Relaxed structures from a DFT study of these cases:
- an O vacancy with added N near the interface of amorphous Al2O3 on amorphous In3GaZn2O8
- an O vacancy near the interface of amorphous Al2O3 on amorphous In3GaZn2O8

They can include metastable forms and reference structures, such as a clean host or a free molecule. Learned potentials proposed many of the starting structures, and made any amorphous part.

A periodic cell (Al52Ga10In30NO157Zn20, net moment 1 μB), relaxed in HSE06:
270
Lattice="11 0 0 0 11 0 0 0 26.1985" pbc="T T T"
O 7.537 9.468 0.244
O 0.323 10.059 0.204
In 8.24 3.528 0.398
O 5.526 7.187 0.607
In 2.583 3.752 0.659
Zn 6.921 0.228 0.796
Zn 3.591 0.338 0.767
O 9.242 5.17 1.028
Ga 5.741 5.307 1.047
O 5.993 3.194 1.135
In 3.459 7.467 1.097
O 1.304 7.709 1.134
In 9.378 9.082 1.081
O 3.87 5.221 1.419
In 0.103 6.003 1.417
Zn 0.056 2.411 1.612
O 9.183 2.26 1.711
O 3.267 9.671 1.748
O 3.299 2.029 1.922
Zn 1.329 9.705 1.954
O 1.05 3.975 2.268
O 5.864 0.128 2.43
O 9.468 7.485 2.41
O 0.866 0.792 2.575
O 8.866 10.486 2.59
Zn 8.475 5.719 2.734
In 5.369 2.125 2.773
O 6.532 5.672 2.752
O 3.905 7.262 3.151
Zn 4.132 5.164 3.425
Ga 10.336 0.078 3.508
Ga 2.352 1.528 3.486
Zn 8.879 2.695 3.549
O 0.574 6.493 3.615
O 0.262 9.434 3.649
In 4.254 9.428 3.59
O 7.165 1.948 3.963
O 9.445 4.481 4.029
Ga 10.208 7.727 4.123
O 4.744 3.497 4.18
O 6.135 8.924 4.195
In 7.26 10.692 4.166
O 3.513 0.323 4.301
In 0.655 4.425 4.312
Zn 2.317 7.087 4.308
O 10.034 1.459 4.627
In 6.441 6.897 4.591
O 2.677 5.252 4.84
O 1.77 2.567 4.895
O 8.545 7.135 5.008
O 2.941 8.678 5.252
Zn 1.188 9.479 5.409
In 6.307 2.87 5.63
O 8.805 10.159 5.624
O 6.864 4.985 5.683
O 10.834 8.094 5.907
O 6.342 0.482 6.005
Zn 4.326 0.49 6.054
In 8.966 4.957 6.068
In 3.107 3.877 6.243
O 0.116 4.853 6.283
O 5.186 6.936 6.28
In 9.16 1.036 6.505
Zn 1.159 1.592 6.551
O 4.506 2.379 6.613
O 8.109 2.934 6.765
In 8.872 8.39 6.855
O 1.143 10.65 6.896
Zn 0.369 6.566 7.071
In 3.895 8.228 7.142
Zn 5.873 5.461 7.32
O 10.59 2.056 7.505
O 4.324 10.257 7.602
O 9.345 6.396 7.65
O 2.122 2.821 7.779
O 1.782 7.743 7.884
O 7.196 8.734 8.03
In 6.451 10.744 8.012
O 4.174 4.703 8.076
Ga 0.924 9.454 8.245
O 8.372 0.548 8.423
In 4.011 2.515 8.708
O 10.181 9.118 8.825
O 5.969 1.713 8.93
In 7.793 2.765 8.873
O 6.823 4.808 8.93
In 0.358 2.986 9.15
O 4.398 7.999 9.248
Zn 8.634 5.579 9.264
O 9.43 3.827 9.757
Zn 2.224 7.483 9.835
In 3.959 10.062 9.841
In 6.564 8.156 9.944
O 1.828 9.61 9.851
O 3.301 1.016 9.956
In 4.8 5.204 10.041
In 9.278 0.078 10.213
O 6.061 10.196 10.183
O 10.912 1.26 10.334
O 1.781 3.771 10.428
O 8.488 7.174 10.445
Ga 10.128 8.047 10.382
Zn 1.57 0.423 10.681
O 4.589 3.253 10.714
O 0.491 6.899 10.692
Zn 5.948 1.597 10.923
O 7.973 1.66 10.92
O 3.167 6.295 11.047
O 5.992 6.47 11.165
Ga 2.971 2.84 11.596
O 9.827 9.509 11.559
In 1.361 5.31 11.901
In 9.18 2.933 11.981
O 3.667 9.525 12.022
Zn 7.856 6.351 12.176
O 2.133 1.353 12.31
In 4.442 7.471 12.251
O 10.862 3.898 12.5
O 6.176 8.592 12.621
O 5.312 1.254 12.709
O 7.995 4.543 12.744
Zn 5.425 10.361 12.801
O 2.914 4.164 12.877
O 10.065 1.349 13.341
Ga 9.883 8.974 13.345
O 8.63 7.616 13.513
Ga 0.887 1.429 13.616
In 2.418 9.372 13.67
O 0.56 8.349 13.822
O 0.766 5.648 14.047
O 3.425 7.497 14
Ga 5.913 2.064 14.213
Al 10.96 4.127 14.241
O 7.727 2.317 14.388
O 5.749 3.909 14.401
Zn 3.884 4.447 14.411
Al 7.639 4.183 14.452
In 7.031 8.485 14.51
O 1.365 10.921 14.56
O 6.305 10.405 14.693
O 1.016 2.831 14.786
O 9.369 9.915 14.884
Al 0.658 7.039 15.026
In 9.192 1.082 15.251
N 9.408 4.086 15.297
O 7.355 5.738 15.47
O 3.075 9.353 15.727
Al 3.625 7.612 15.846
O 5.288 1.57 15.944
O 4.058 5.775 15.926
O 5.634 7.674 15.935
O 10.183 7.265 15.995
O 1.921 6.863 16.209
Al 6.156 0.056 16.296
O 3.06 3.529 16.294
Al 1.86 10.524 16.26
Al 5.766 5.819 16.4
Al 9.796 9.003 16.351
Al 8.645 6.488 16.489
Al 1.267 2.622 16.563
Al 2.393 5.181 16.706
O 8.123 8.28 16.726
O 7.848 0.344 16.804
O 10.445 1.999 16.765
O 2.14 1.13 16.867
O 0.313 9.754 16.937
Al 4.565 2.858 16.972
O 0.701 4.331 17.015
Al 9.77 3.645 17.202
O 5.73 4.191 17.281
O 5.495 9.846 17.4
Al 6.462 8.274 17.515
O 8.884 5.224 17.703
O 8.037 2.883 17.784
O 6.644 6.435 17.95
O 3.876 7.751 17.874
Al 7.26 4.409 18.163
O 2.599 10.262 18.225
Al 7.919 1.236 18.333
Al 4.081 9.408 18.357
O 4.223 2.033 18.466
O 2.553 5.317 18.456
Al 2.561 1.14 18.709
O 1.45 2.589 18.741
Al 0.847 9.649 18.672
Al 1.076 4.391 19.038
Al 2.7 6.975 18.95
O 10.221 3.532 19.095
O 6.469 0.63 19.163
O 1.328 8.031 19.156
O 10.145 9.127 19.244
O 6.775 8.555 19.256
O 9.319 0.909 19.357
O 0.049 5.803 19.427
O 0.785 0.24 19.528
Al 10.875 1.886 19.452
Al 7.189 6.828 19.717
O 7.45 4.772 19.893
Al 9.432 5.07 19.855
Al 10.654 7.474 19.896
Al 5.074 1.573 19.98
O 8.908 6.848 19.991
O 4.505 9.398 20.144
Al 9.465 10.384 20.248
Al 6.354 10.026 20.293
O 3.336 0.918 20.405
O 3.41 6.815 20.553
O 1.812 4.338 20.882
O 5.902 6.429 20.886
O 5.891 2.866 20.981
O 7.956 10.226 21.051
O 0.427 1.939 21.216
Al 6.106 4.668 21.334
Al 4.796 7.805 21.305
Al 0.933 0.232 21.43
O 5.553 0.402 21.381
O 2.051 9.859 21.537
Al 3.766 10.519 21.478
O 9.803 4.68 21.569
Al 2.908 5.521 21.631
O 0.116 7.478 21.609
O 10.396 10.437 21.717
O 6.136 8.832 21.963
Al 1.332 3.127 22.063
O 4.326 4.603 22.214
Al 6.493 1.711 22.313
Al 1.666 8.186 22.38
Al 0.064 5.786 22.474
O 3.585 8.299 22.585
Al 7.526 9.615 22.646
O 8.149 2.328 22.689
O 7.151 4.88 22.836
O 1.837 6.327 22.778
O 2.716 2.449 23.01
Al 8.812 4.157 22.954
O 0.576 4.065 23.306
O 3.948 10.949 23.282
O 0.981 0.448 23.412
Al 10.422 10.029 23.412
O 6.987 0.11 23.546
Al 4.109 3.418 23.514
O 8.946 8.933 23.455
O 5.552 2.404 23.689
O 9.752 5.914 23.71
Al 2.61 0.883 23.866
O 0.709 8.832 23.852
O 4.967 6.462 24.082
Al 6.511 5.783 24.238
Al 4.095 7.924 24.213
Al 8.548 1.566 24.258
Al 5.378 10.823 24.33
Al 9.201 7.406 24.39
O 9.805 0.343 24.552
O 9.322 3.386 24.594
O 7.509 7.144 24.825
O 5.335 9.121 24.809
Al 0.063 3.826 24.953
O 3.984 3.392 25.3
O 2.771 8.05 25.348
Al 0.503 0.593 25.351
O 2.321 0.605 25.54
O 7.441 1.805 25.637
Al 5.662 2.583 25.588
O 6.574 4.649 25.594
Al 0.97 8.411 25.615
O 5.167 0.766 25.825
O 0.423 2.309 25.848
O 10.214 7.778 25.776
Al 6.498 8.228 25.81
O 1.008 4.917 25.968

A periodic cell (Al52Ga10In30NO157Zn20, charge -1), relaxed in HSE06:
270
Lattice="11 0 0 0 11 0 0 0 26.1985" pbc="T T T"
O 7.538 9.467 0.242
O 0.322 10.061 0.201
In 8.25 3.524 0.381
O 5.537 7.193 0.623
In 2.583 3.75 0.657
Zn 6.917 0.226 0.788
Zn 3.589 0.337 0.759
O 9.243 5.162 1.035
Ga 5.746 5.307 1.047
O 5.988 3.192 1.132
In 3.462 7.465 1.092
O 1.305 7.711 1.129
In 9.381 9.083 1.075
O 3.873 5.22 1.417
In 0.101 6.006 1.406
Zn 0.057 2.397 1.608
O 9.183 2.256 1.704
O 3.27 9.672 1.745
O 3.303 2.023 1.922
Zn 1.331 9.707 1.949
O 1.057 3.958 2.264
O 5.871 0.12 2.428
O 9.476 7.48 2.398
O 0.871 0.785 2.58
O 8.874 10.479 2.591
Zn 8.481 5.709 2.742
In 5.373 2.118 2.769
O 6.537 5.666 2.754
O 3.906 7.261 3.144
Zn 4.145 5.163 3.427
Ga 10.34 0.067 3.519
Ga 2.36 1.522 3.488
Zn 8.883 2.687 3.543
O 0.583 6.48 3.598
O 0.271 9.426 3.646
In 4.263 9.423 3.583
O 7.169 1.942 3.958
O 9.454 4.47 4.032
Ga 10.218 7.715 4.111
O 4.756 3.492 4.175
O 6.143 8.92 4.196
In 7.271 10.687 4.168
O 3.529 0.321 4.298
In 0.666 4.414 4.305
Zn 2.322 7.078 4.303
O 10.036 1.457 4.625
In 6.459 6.893 4.595
O 2.686 5.242 4.836
O 1.78 2.558 4.899
O 8.56 7.132 4.993
O 2.944 8.674 5.24
Zn 1.193 9.472 5.41
In 6.313 2.865 5.627
O 8.831 10.158 5.615
O 6.884 4.978 5.68
O 10.855 8.072 5.89
O 6.36 0.477 6.006
Zn 4.342 0.479 6.056
In 8.984 4.926 6.079
O 5.168 6.902 6.25
In 3.104 3.878 6.258
O 0.14 4.847 6.275
In 9.174 1.03 6.516
Zn 1.17 1.585 6.562
O 4.51 2.372 6.609
O 8.105 2.92 6.769
In 8.908 8.381 6.851
O 1.144 10.644 6.897
Zn 0.382 6.556 7.076
In 3.901 8.213 7.125
Zn 5.879 5.451 7.313
O 10.595 2.098 7.474
O 9.357 6.373 7.64
O 4.345 10.237 7.591
O 2.132 2.807 7.795
O 1.797 7.73 7.875
O 7.193 8.704 7.963
In 6.471 10.725 8.011
O 4.175 4.693 8.066
Ga 0.94 9.442 8.249
O 8.391 0.531 8.434
In 4.023 2.49 8.707
O 10.197 9.066 8.779
O 5.982 1.692 8.937
In 7.795 2.765 8.884
O 6.824 4.808 8.919
In 0.351 2.981 9.16
O 4.415 7.958 9.205
Zn 8.648 5.565 9.271
O 9.432 3.819 9.743
Zn 2.215 7.471 9.843
O 3.347 0.966 9.938
In 6.572 8.098 9.868
O 1.852 9.581 9.851
In 3.995 10.013 9.854
In 4.77 5.214 10.035
O 6.105 10.13 10.162
In 9.271 0.105 10.256
O 10.96 1.205 10.257
O 1.762 3.787 10.441
O 8.485 7.169 10.424
Ga 10.123 8.042 10.364
Zn 1.616 0.414 10.67
O 4.575 3.252 10.698
O 0.478 6.884 10.674
Zn 5.932 1.585 10.927
O 7.97 1.679 10.925
O 3.165 6.306 11.059
O 5.982 6.476 11.136
O 9.831 9.509 11.53
Ga 2.965 2.879 11.607
In 1.34 5.319 11.931
O 3.723 9.503 12.016
In 9.116 2.944 12.076
Zn 7.835 6.408 12.2
O 2.135 1.381 12.292
In 4.467 7.441 12.301
O 10.809 3.934 12.528
O 5.332 1.194 12.694
O 7.936 4.579 12.73
O 6.206 8.502 12.741
Zn 5.496 10.297 12.85
O 2.932 4.192 12.88
O 10.07 1.331 13.296
Ga 9.912 8.994 13.332
O 8.688 7.618 13.506
Ga 0.883 1.466 13.602
In 2.453 9.403 13.662
O 0.601 8.372 13.77
O 0.807 5.665 14.039
O 3.405 7.511 14.017
Ga 5.931 2.025 14.195
O 7.751 2.325 14.302
Al 10.896 4.189 14.282
O 5.737 3.858 14.377
Al 7.621 4.194 14.446
Zn 3.894 4.438 14.434
O 1.385 10.954 14.536
In 7.109 8.458 14.626
O 6.338 10.412 14.695
O 0.971 2.863 14.777
O 9.432 9.955 14.851
Al 0.692 7.078 14.993
In 9.2 1.104 15.232
N 9.398 4.309 15.326
O 7.269 5.776 15.429
O 3.064 9.377 15.729
O 5.293 1.569 15.932
O 4.053 5.789 15.932
O 10.169 7.275 15.924
Al 3.626 7.635 15.868
O 5.593 7.711 15.985
Al 8.964 5.948 16.074
O 1.912 6.882 16.217
Al 1.832 10.536 16.245
Al 6.168 0.055 16.297
O 3.062 3.535 16.278
Al 9.745 8.989 16.334
Al 5.758 5.889 16.444
Al 1.251 2.639 16.547
Al 2.4 5.197 16.703
O 8.052 8.534 16.655
O 7.84 0.432 16.783
O 10.437 2.006 16.77
O 2.117 1.142 16.855
Al 4.583 2.876 16.947
O 0.295 9.743 16.922
O 0.718 4.342 17.024
Al 9.726 3.633 17.185
O 5.726 4.216 17.271
O 5.492 9.878 17.428
Al 6.52 8.306 17.521
O 8.872 5.248 17.729
O 8.016 2.926 17.794
O 3.827 7.775 17.88
O 6.577 6.461 18.011
Al 7.246 4.479 18.16
O 2.586 10.283 18.23
Al 7.913 1.277 18.327
Al 4.071 9.424 18.349
O 4.225 2.049 18.444
O 2.55 5.328 18.459
Al 2.567 1.157 18.684
O 1.452 2.592 18.749
Al 0.824 9.655 18.654
Al 1.061 4.4 19.011
Al 2.673 6.988 18.952
O 10.223 3.541 19.088
O 6.475 0.662 19.174
O 1.309 8.048 19.171
O 10.127 9.138 19.247
O 6.797 8.59 19.276
O 9.307 0.933 19.357
Al 10.873 1.896 19.442
O 0.047 5.816 19.43
O 0.758 0.238 19.529
Al 7.187 6.856 19.717
Al 9.421 5.085 19.829
O 7.438 4.784 19.906
Al 10.634 7.487 19.896
Al 5.071 1.598 19.962
O 8.901 6.857 20.033
O 4.506 9.416 20.146
Al 9.458 10.404 20.24
Al 6.358 10.057 20.284
O 3.336 0.939 20.39
O 3.402 6.832 20.551
O 1.81 4.349 20.881
O 5.906 6.458 20.908
O 5.873 2.891 20.98
O 7.953 10.26 21.062
O 0.426 1.941 21.216
Al 6.114 4.694 21.323
Al 4.792 7.83 21.294
Al 0.925 0.234 21.41
O 5.547 0.427 21.382
O 2.059 9.879 21.548
Al 3.77 10.548 21.464
O 9.801 4.68 21.557
Al 2.905 5.532 21.624
O 0.115 7.489 21.61
O 10.392 10.442 21.714
O 6.123 8.86 21.983
Al 1.333 3.133 22.052
O 4.322 4.623 22.223
Al 6.481 1.74 22.296
Al 1.667 8.188 22.374
Al 0.06 5.788 22.454
O 3.58 8.291 22.59
Al 7.527 9.625 22.643
O 8.141 2.332 22.681
O 7.151 4.882 22.839
O 1.831 6.329 22.777
Al 8.813 4.156 22.942
O 2.715 2.449 23.006
O 0.574 4.062 23.302
O 3.948 10.954 23.279
O 0.969 0.45 23.424
Al 10.424 10.032 23.405
Al 4.104 3.425 23.508
O 8.946 8.936 23.451
O 7 0.119 23.561
O 5.55 2.413 23.688
O 9.756 5.916 23.702
Al 2.604 0.882 23.86
O 0.71 8.836 23.852
O 4.968 6.463 24.123
Al 8.515 1.535 24.24
Al 6.514 5.782 24.238
Al 4.096 7.926 24.212
Al 5.379 10.824 24.323
Al 9.204 7.407 24.379
O 9.793 0.338 24.551
O 9.316 3.388 24.588
O 7.514 7.144 24.825
O 5.333 9.125 24.815
Al 0.058 3.825 24.944
Al 0.498 0.595 25.339
O 3.981 3.394 25.298
O 2.772 8.055 25.349
O 2.319 0.608 25.537
O 7.435 1.804 25.636
Al 5.658 2.585 25.585
O 6.58 4.65 25.598
Al 0.97 8.413 25.609
O 5.164 0.767 25.82
O 0.418 2.309 25.845
O 10.216 7.776 25.77
Al 6.498 8.225 25.807
O 1.004 4.913 25.966

A periodic cell (Al52Ga10In30NO157Zn20, charge +3, net moment 2 μB), relaxed in HSE06:
270
Lattice="11 0 0 0 11 0 0 0 26.1985" pbc="T T T"
O 7.55 9.47 0.225
O 0.314 10.062 0.212
In 8.12 3.5 0.262
In 2.639 3.811 0.668
O 5.541 7.319 0.677
Zn 6.847 0.146 0.844
Zn 3.49 0.348 0.768
O 6.005 3.051 1.054
Ga 5.774 5.487 1.081
In 3.459 7.53 1.111
In 9.38 9.095 1.106
O 9.336 4.915 1.225
O 1.308 7.717 1.151
O 3.926 5.265 1.422
In 0.178 5.984 1.486
Zn 0.169 2.452 1.605
O 9.259 2.616 1.767
O 3.239 9.7 1.769
O 3.301 2.053 1.905
Zn 1.302 9.713 1.952
O 1.117 4.025 2.313
O 9.496 7.429 2.387
O 5.847 0.116 2.491
O 8.879 10.603 2.533
O 0.862 0.833 2.6
In 5.366 2.143 2.775
O 6.562 5.7 2.785
Zn 8.492 5.711 2.834
O 3.959 7.297 3.155
Zn 4.164 5.203 3.432
Ga 10.335 0.1 3.549
Ga 2.376 1.561 3.482
O 0.621 6.521 3.649
O 0.229 9.446 3.628
In 4.308 9.498 3.566
Zn 8.903 2.771 3.661
O 7.186 1.993 3.94
O 9.495 4.535 4.12
Ga 10.229 7.73 4.122
O 4.766 3.527 4.186
In 7.282 10.739 4.183
O 3.589 0.411 4.297
Zn 2.381 7.131 4.319
O 6.161 8.98 4.258
In 0.698 4.469 4.375
O 10.035 1.501 4.645
In 6.452 6.956 4.625
O 1.802 2.611 4.881
O 2.719 5.3 4.865
O 8.569 7.178 5.002
O 3.003 8.75 5.215
Zn 1.221 9.483 5.359
In 6.358 2.927 5.629
O 8.865 10.202 5.581
O 6.889 5.034 5.705
O 10.874 8.117 5.896
Zn 4.384 0.568 6.056
O 6.449 0.581 6.053
In 8.996 5.021 6.128
In 3.169 3.882 6.206
O 5.218 6.996 6.327
O 0.157 4.869 6.371
In 9.109 1.058 6.522
Zn 1.204 1.58 6.475
O 4.581 2.436 6.651
O 8.153 3 6.812
In 8.923 8.456 6.845
O 1.285 10.671 6.822
Zn 0.436 6.618 7.077
In 3.943 8.35 7.113
Zn 5.879 5.492 7.328
O 10.641 1.924 7.481
O 4.369 10.378 7.635
O 2.149 2.832 7.72
O 9.374 6.476 7.657
O 1.863 7.827 7.831
O 7.223 8.842 7.985
O 4.206 4.729 8.127
In 6.471 10.855 8.07
Ga 0.98 9.517 8.179
O 8.38 0.647 8.519
In 3.999 2.594 8.736
O 10.23 9.203 8.728
In 7.808 2.84 8.92
O 5.952 1.813 9.031
In 0.357 3.002 9.002
O 6.872 4.861 8.954
Zn 8.675 5.666 9.265
O 4.397 8.13 9.258
O 9.525 3.931 9.755
Zn 2.413 7.623 9.761
O 1.863 9.733 9.801
In 6.607 8.23 9.858
In 3.986 10.213 9.87
O 3.256 1.161 10.056
In 4.904 5.225 10.051
O 6.094 10.241 10.226
O 1.781 3.697 10.324
Ga 10.185 8.173 10.278
In 9.218 0.221 10.364
O 10.842 1.44 10.434
O 8.559 7.287 10.408
O 0.593 7.04 10.476
Zn 1.47 0.466 10.642
O 4.537 3.359 10.862
Zn 5.966 1.826 11.02
O 7.987 1.87 10.996
O 3.255 6.322 11.033
O 6.074 6.568 11.104
In 1.373 5.378 11.435
Ga 2.894 2.763 11.59
O 9.947 9.558 11.572
In 9.386 3.144 11.917
O 3.708 9.516 12.024
Zn 7.921 6.494 12.133
In 4.579 7.567 12.201
O 2.01 1.305 12.327
O 10.873 4.455 12.577
O 7.988 4.62 12.613
O 5.233 1.278 12.699
O 6.292 8.634 12.7
Zn 5.521 10.4 12.785
O 2.475 4.125 12.918
O 9.952 1.489 13.319
Ga 10.002 8.875 13.337
O 8.716 7.568 13.546
Ga 0.762 1.209 13.632
In 2.442 9.239 13.617
O 0.652 8.06 13.77
O 5.416 4.02 14.035
Al 0.826 4.128 14.014
Zn 3.741 5.106 14.02
O 3.562 7.297 13.969
Al 7.178 4.258 14.095
Ga 5.684 2.139 14.22
O 7.517 2.556 14.508
O 1.242 10.687 14.505
In 7.194 8.616 14.589
O 6.355 10.533 14.644
O 1.057 2.589 14.767
O 9.424 9.898 14.808
O 1.562 5.461 14.873
In 8.967 1.101 15.167
Al 0.822 7.036 15.226
O 7.39 5.534 15.339
N 10.362 4.544 15.441
O 3.187 9.38 15.592
O 5.097 1.605 15.91
O 4.106 5.781 15.931
O 5.71 7.638 15.895
Al 3.773 7.669 15.898
Al 9.035 5.854 16.047
O 10.208 7.209 15.979
Al 1.848 10.406 16.227
Al 6.032 0.093 16.256
Al 9.754 8.95 16.329
O 2.811 3.521 16.448
Al 5.825 5.815 16.39
Al 2.474 5.282 16.51
O 2.05 7.152 16.459
Al 1.149 2.533 16.555
O 0.028 4.23 16.616
O 8.07 8.509 16.639
O 10.221 1.938 16.721
O 7.707 0.419 16.76
O 1.99 1.027 16.86
O 0.306 9.64 16.908
Al 4.381 2.882 16.98
O 5.655 4.148 17.21
O 5.463 9.829 17.342
Al 9.521 3.357 17.55
Al 6.522 8.268 17.483
O 8.748 4.993 17.555
O 3.988 7.722 17.9
O 7.846 2.777 17.981
O 6.612 6.375 17.955
Al 7.129 4.389 18.186
O 2.587 10.16 18.166
O 2.303 5.296 18.295
Al 7.803 1.1 18.381
Al 4.112 9.384 18.372
O 4.111 1.992 18.462
O 1.27 2.63 18.595
Al 0.816 9.568 18.646
Al 2.458 1.058 18.675
Al 2.658 6.947 18.812
O 6.357 0.521 19.199
O 1.279 7.951 19.157
O 6.755 8.528 19.245
O 10.128 9.059 19.247
O 9.269 0.791 19.338
O 10.068 3.414 19.257
Al 1.125 4.354 19.258
O 0.806 0.219 19.465
Al 10.805 1.794 19.508
O 10.969 5.663 19.493
Al 7.155 6.798 19.691
O 7.409 4.734 19.919
Al 10.626 7.394 19.898
Al 4.982 1.523 19.974
Al 9.343 4.999 20.007
O 8.874 6.779 19.995
O 4.47 9.363 20.155
Al 6.307 9.963 20.332
Al 9.41 10.278 20.253
O 3.257 0.86 20.395
O 3.381 6.712 20.441
O 1.876 4.23 20.901
O 5.88 6.396 20.888
O 5.825 2.837 20.96
O 7.913 10.181 21.079
O 0.459 1.894 21.198
Al 4.741 7.749 21.241
Al 0.946 0.175 21.41
O 5.487 0.375 21.422
Al 6.061 4.649 21.354
O 2.028 9.779 21.52
Al 3.721 10.471 21.478
Al 2.916 5.498 21.626
O 0.086 7.41 21.609
O 9.721 4.624 21.696
O 10.396 10.406 21.673
O 6.084 8.783 21.941
Al 1.336 3.056 22.122
O 4.32 4.578 22.232
Al 6.405 1.707 22.272
Al 1.632 8.114 22.37
Al 0.033 5.75 22.554
O 3.556 8.161 22.557
Al 7.502 9.488 22.643
O 8.082 2.196 22.739
O 1.82 6.259 22.76
O 7.094 4.793 22.886
O 2.734 2.401 23.023
Al 8.706 3.967 22.992
O 0.574 4.011 23.331
O 3.877 10.859 23.284
O 0.954 0.41 23.381
O 8.968 8.893 23.405
Al 10.441 9.982 23.369
Al 4.105 3.396 23.539
O 6.98 10.973 23.598
O 5.521 2.318 23.711
O 9.87 5.963 23.84
O 0.7 8.782 23.849
Al 2.573 0.84 23.869
Al 8.319 1.178 24.213
O 4.924 6.356 24.187
Al 4.059 7.827 24.204
Al 6.518 5.787 24.264
Al 5.314 10.716 24.301
Al 9.224 7.428 24.41
O 9.773 0.243 24.526
O 9.25 3.505 24.64
O 7.497 7.196 24.754
O 5.309 9.033 24.751
Al 10.995 3.853 24.973
Al 0.433 0.591 25.348
O 3.995 3.339 25.317
O 2.753 8.034 25.349
O 2.25 0.645 25.54
Al 5.56 2.375 25.616
Al 0.952 8.398 25.624
O 7.414 1.664 25.651
O 5.095 0.622 25.815
O 0.282 2.291 25.85
O 6.673 4.856 25.752
O 10.189 7.795 25.829
Al 6.503 8.247 25.782
O 1.006 4.891 26.002
